Relaxed point defects in Al3Mn4Ni5 (P3m1)

Each is one defect in a periodic cell, named by the atoms that it adds and removes. Nearby atoms may have rearranged, and its site needn't be the most stable one. Unless it was free, the lattice is the bulk crystal's, which may come from another functional.

One Mn vacancy (Al21Mn27Ni35, net moment 74.4 μB), relaxed in r2SCAN:
83
Lattice="-2.0551 -10.6787 0 10.2755 3.5596 0 -2.0551 3.5596 10.0996" pbc="T T T"
Mn 2.002 -8.304 0.863
Mn 0 -4.811 0.86
Mn 4.165 -4.714 0.865
Mn 2.003 -1.154 0.856
Mn 6.19 -1.231 0.867
Mn 8.249 2.418 0.867
Mn 2.097 -5.928 1.736
Mn 6.295 -5.848 1.685
Mn 8.227 -2.524 1.682
Mn -0.014 -2.411 1.735
Mn 4.087 -2.339 1.736
Mn 6.166 1.187 1.722
Mn 1.92 1.255 1.682
Ni 4.192 -7.091 2.504
Ni 2.057 -3.561 2.54
Ni 8.206 -0.083 2.505
Ni 4.047 0.055 2.505
Ni 0.052 -7.101 2.566
Ni 6.125 -3.522 2.572
Ni -0.01 -0.054 2.568
Al -2.054 -8.305 3.343
Al 4.142 2.389 3.448
Al 0.004 -4.743 3.452
Al 4.11 -4.746 3.455
Al 2.056 -1.191 3.452
Al 6.135 -1.165 3.455
Al 8.218 2.335 3.451
Ni -2.063 -5.945 4.2
Ni 2.059 -5.931 4.234
Ni 6.185 -5.931 4.204
Ni 0 -2.378 4.238
Ni 4.11 -2.373 4.235
Ni 2.045 1.201 4.202
Ni 6.161 1.185 4.228
Mn 6.179 3.559 5.045
Mn -0.004 -7.115 5.056
Mn 2.058 -3.56 5.063
Mn 6.167 -3.564 5.07
Mn 0.004 0.001 5.059
Mn 4.099 0.011 5.057
Mn 8.214 -0.01 5.057
Ni 4.111 -4.764 5.908
Ni 0.005 -4.732 5.906
Ni 2.057 -1.188 5.906
Ni 6.158 -1.187 5.916
Ni 0.004 2.369 5.866
Ni 4.1 2.384 5.905
Ni 8.226 2.372 5.905
Al -2.057 -5.933 6.721
Al 4.109 -2.378 6.737
Al 6.16 1.188 6.729
Al 2.055 -5.931 6.753
Al -0.007 -2.373 6.764
Al 2.058 1.184 6.75
Al 8.23 4.75 6.751
Ni 0.005 -0.001 7.539
Ni 2.051 3.567 7.54
Ni 6.166 3.556 7.54
Ni -2.066 -3.554 7.567
Ni 2.057 -3.559 7.552
Ni 6.171 -3.56 7.569
Ni 4.107 -0.007 7.568
Mn -0.004 -4.741 8.387
Mn 4.114 -4.749 8.388
Mn -2.05 -1.158 8.388
Mn 2.03 -1.195 8.393
Mn 6.163 -1.187 8.416
Mn 0.022 2.354 8.374
Mn 4.107 2.372 8.385
Ni -2.018 -5.969 9.209
Ni 4.061 -2.391 9.217
Ni 6.174 1.238 9.212
Ni -0.072 -2.401 9.299
Ni 2.113 1.141 9.296
Ni -2.042 1.261 9.296
Ni 4.109 4.747 9.265
Al 2.026 -3.562 10.008
Al 0 0 10.009
Al 2.071 3.536 10.001
Al 6.178 3.586 10.003
Al -2.23 -3.67 10.058
Al 6.158 -3.357 10.059
Al 4.289 -0.094 10.059
